Relaxed structures: Sn(100) on SiO2(0001) (quartz structure)

The metal film is strained to fit the substrate, and the learned potential PET-MAD placed it. DFT then relaxed the substrate's upper half and the film's two nearest planes, with the rest of the film rigid.

The strained film alone (56 Sn atoms), relaxed in r2SCAN+rVV10:
56
Lattice="-7.3092 4.2199 0 -7.3092 -12.6599 0 0 0 37.2084" pbc="T T F"
Sn -9.084 -8.598 22.52
Sn -5.938 -8.012 22.54
Sn -10.108 -3.193 22.527
Sn -9.104 -0.149 22.533
Sn -5.957 0.44 22.539
Sn -2.808 1.035 22.523
Sn -6.981 -11.013 22.609
Sn -12.231 -9.19 22.554
Sn -8.054 -5.59 22.616
Sn -4.929 -4.968 22.553
Sn -6.977 -2.571 22.605
Sn -8.051 2.849 22.605
Sn -11.17 -6.196 22.661
Sn -3.858 -1.966 22.655
Sn -6.876 -10.987 25.541
Sn -12.32 -9.225 25.51
Sn -9.181 -8.631 25.483
Sn -6.046 -8.027 25.5
Sn -7.917 -5.562 25.547
Sn -4.798 -4.962 25.509
Sn -10.23 -3.195 25.492
Sn -7.11 -2.591 25.54
Sn -0.846 -1.386 25.547
Sn -8.981 -0.128 25.49
Sn -5.849 0.476 25.497
Sn -2.716 1.071 25.488
Sn -11.044 -6.162 25.582
Sn -3.987 -1.993 25.58
Sn -7.386 -11.082 28.492
Sn -11.824 -9.123 28.492
Sn -8.691 -8.52 28.492
Sn -5.559 -7.917 28.492
Sn -11.563 -6.259 28.492
Sn -8.43 -5.657 28.492
Sn -5.298 -5.054 28.492
Sn -9.736 -3.095 28.492
Sn -6.603 -2.492 28.492
Sn -3.47 -1.889 28.492
Sn -9.474 -0.231 28.492
Sn -6.342 0.372 28.492
Sn -3.209 0.975 28.492
Sn -7.647 2.934 28.492
Sn -6.603 -10.931 31.426
Sn -12.607 -9.274 31.426
Sn -9.475 -8.671 31.426
Sn -6.342 -8.068 31.426
Sn -10.78 -6.109 31.426
Sn -7.647 -5.506 31.426
Sn -4.515 -4.903 31.426
Sn -10.519 -3.245 31.426
Sn -7.386 -2.642 31.426
Sn -4.254 -2.039 31.426
Sn -1.121 -1.437 31.426
Sn -8.691 -0.08 31.426
Sn -5.559 0.523 31.426
Sn -2.426 1.125 31.426

The substrate's slab alone (108 O and 54 Si atoms), relaxed in r2SCAN+rVV10:
162
Lattice="-7.3092 4.2199 0 -7.3092 -12.6599 0 0 0 37.2084" pbc="T T F"
O -12.387 -8.72 5.5
O -7.515 -8.72 5.5
O -9.951 -4.5 5.5
O -5.078 -4.5 5.5
O -7.515 -0.28 5.5
O -2.642 -0.28 5.5
O -10.335 -10.373 5.584
O -12.771 -6.153 5.584
O -7.899 -6.153 5.584
O -10.335 -1.933 5.584
O -5.462 -1.933 5.584
O -7.899 2.287 5.584
O -7.525 -11.983 5.731
O -9.962 -7.763 5.731
O -5.089 -7.763 5.731
O -7.525 -3.543 5.731
O -2.652 -3.543 5.731
O -5.089 0.677 5.731
Si -10.925 -8.987 6.125
Si -6.052 -8.987 6.125
Si -8.489 -4.767 6.125
Si -3.616 -4.767 6.125
Si -6.052 -0.547 6.125
Si -1.179 -0.547 6.125
Si -13.3 -7.563 6.151
Si -8.427 -7.563 6.151
Si -10.864 -3.343 6.151
Si -5.991 -3.343 6.151
Si -8.427 0.877 6.151
Si -3.554 0.877 6.151
O -11.069 -9.103 7.738
O -6.196 -9.103 7.738
O -8.633 -4.883 7.738
O -3.76 -4.883 7.738
O -6.196 -0.663 7.738
O -1.324 -0.663 7.738
O -13.168 -7.615 7.778
O -8.295 -7.615 7.778
O -10.732 -3.395 7.778
O -5.859 -3.395 7.778
O -8.295 0.825 7.778
O -3.422 0.825 7.778
Si -12.248 -8.571 8.711
Si -7.375 -8.571 8.711
Si -9.812 -4.351 8.711
Si -4.939 -4.351 8.711
Si -7.375 -0.131 8.711
Si -2.503 -0.131 8.711
O -8.338 -9.734 9.27
O -10.775 -5.514 9.27
O -5.902 -5.514 9.27
O -8.338 -1.294 9.27
O -3.466 -1.294 9.27
O -5.902 2.926 9.27
O -11.543 -7.883 9.984
O -6.67 -7.883 9.984
O -9.106 -3.663 9.984
O -4.233 -3.663 9.984
O -6.67 0.557 9.984
O -1.797 0.557 9.984
Si -8.447 -10.738 10.525
Si -10.884 -6.518 10.525
Si -6.011 -6.518 10.525
Si -8.447 -2.298 10.525
Si -3.575 -2.298 10.525
Si -6.011 1.922 10.525
O -6.968 -10.957 11.128
O -9.405 -6.737 11.128
O -4.532 -6.737 11.128
O -6.968 -2.517 11.128
O -2.095 -2.517 11.128
O -4.532 1.703 11.128
O -9.397 -10.173 11.707
O -11.833 -5.953 11.707
O -6.96 -5.953 11.707
O -9.397 -1.733 11.707
O -4.524 -1.733 11.707
O -6.96 2.487 11.707
Si -10.877 -10.399 12.306
Si -6.004 -10.399 12.306
Si -8.44 -6.179 12.306
Si -3.567 -6.179 12.306
Si -6.004 -1.959 12.306
Si -1.131 -1.959 12.306
O -11.368 -8.99 12.927
O -6.495 -8.99 12.927
O -8.932 -4.771 12.927
O -4.059 -4.771 12.927
O -6.495 -0.55 12.927
O -1.623 -0.55 12.927
O -13.306 -7.302 13.473
O -8.433 -7.303 13.473
O -10.87 -3.083 13.473
O -5.997 -3.082 13.473
O -8.433 1.137 13.474
O -3.561 1.137 13.473
Si -12.366 -8.458 14.089
Si -7.493 -8.458 14.089
Si -9.93 -4.238 14.089
Si -5.057 -4.238 14.089
Si -7.493 -0.018 14.089
Si -2.62 -0.018 14.089
O -8.341 -9.72 14.622
O -10.777 -5.5 14.622
O -5.904 -5.5 14.622
O -8.341 -1.28 14.622
O -3.468 -1.28 14.622
O -5.904 2.94 14.622
O -11.576 -7.851 15.357
O -6.703 -7.851 15.357
O -9.14 -3.632 15.357
O -4.267 -3.632 15.357
O -6.703 0.588 15.357
O -1.83 0.588 15.357
Si -8.599 -10.657 15.905
Si -11.036 -6.437 15.905
Si -6.163 -6.437 15.905
Si -8.599 -2.217 15.905
Si -3.726 -2.217 15.905
Si -6.163 2.003 15.905
O -7.313 -10.978 16.839
O -9.749 -6.758 16.839
O -4.877 -6.758 16.839
O -7.313 -2.538 16.839
O -2.44 -2.538 16.839
O -4.877 1.682 16.839
O -9.643 -9.888 16.874
O -12.079 -5.668 16.874
O -7.207 -5.668 16.874
O -9.643 -1.448 16.874
O -4.77 -1.448 16.874
O -7.207 2.772 16.874
Si -7.203 -11.058 18.464
Si -9.622 -9.711 18.487
Si -9.64 -6.838 18.464
Si -4.767 -6.838 18.464
Si -12.059 -5.491 18.487
Si -7.186 -5.491 18.487
Si -7.203 -2.618 18.464
Si -2.33 -2.618 18.464
Si -9.622 -1.271 18.487
Si -4.75 -1.271 18.487
Si -4.767 1.601 18.464
Si -7.186 2.949 18.487
O -13.919 -8.266 18.89
O -9.046 -8.266 18.89
O -11.482 -4.046 18.89
O -6.609 -4.046 18.89
O -9.046 0.174 18.89
O -4.173 0.174 18.89
O -11.119 -9.893 19.026
O -6.246 -9.893 19.026
O -8.683 -5.673 19.026
O -3.81 -5.673 19.026
O -6.246 -1.453 19.026
O -1.373 -1.453 19.026
O -8.663 -10.845 19.114
O -11.099 -6.625 19.114
O -6.226 -6.625 19.114
O -8.663 -2.405 19.114
O -3.79 -2.405 19.114
O -6.226 1.814 19.114

The strained film alone (56 Sn atoms), relaxed in r2SCAN+rVV10:
56
Lattice="-7.3092 4.2199 0 -7.3092 -12.6599 0 0 0 37.2084" pbc="T T F"
Sn -6.958 -11.014 21.296
Sn -12.253 -9.224 21.296
Sn -9.121 -8.621 21.296
Sn -5.988 -8.018 21.296
Sn -11.134 -6.191 21.296
Sn -8.002 -5.589 21.296
Sn -4.869 -4.986 21.296
Sn -10.165 -3.196 21.296
Sn -7.032 -2.593 21.296
Sn -3.9 -1.99 21.296
Sn -9.046 -0.163 21.296
Sn -5.914 0.44 21.296
Sn -2.781 1.043 21.296
Sn -8.077 2.833 21.296
Sn -6.879 -10.995 24.237
Sn -12.323 -9.239 24.237
Sn -9.19 -8.636 24.237
Sn -6.058 -8.033 24.237
Sn -11.055 -6.173 24.237
Sn -7.923 -5.57 24.237
Sn -4.79 -4.967 24.237
Sn -10.235 -3.211 24.237
Sn -7.102 -2.608 24.237
Sn -3.969 -2.005 24.237
Sn -0.837 -1.402 24.237
Sn -8.967 -0.144 24.237
Sn -5.835 0.459 24.237
Sn -2.702 1.061 24.237
Sn -7.38 -11.1 27.206
Sn -11.818 -9.14 27.206
Sn -8.686 -8.537 27.206
Sn -5.553 -7.934 27.206
Sn -11.557 -6.277 27.206
Sn -8.425 -5.674 27.206
Sn -5.292 -5.071 27.206
Sn -9.73 -3.112 27.206
Sn -6.597 -2.509 27.206
Sn -3.465 -1.906 27.206
Sn -9.469 -0.248 27.206
Sn -6.336 0.355 27.206
Sn -3.204 0.957 27.206
Sn -7.642 2.917 27.206
Sn -6.597 -10.949 30.14
Sn -12.601 -9.291 30.14
Sn -9.469 -8.688 30.14
Sn -6.336 -8.085 30.14
Sn -10.774 -6.126 30.14
Sn -7.641 -5.523 30.14
Sn -4.509 -4.92 30.14
Sn -10.513 -3.263 30.14
Sn -7.38 -2.66 30.14
Sn -4.248 -2.057 30.14
Sn -1.115 -1.454 30.14
Sn -8.686 -0.097 30.14
Sn -5.553 0.505 30.14
Sn -2.421 1.108 30.14
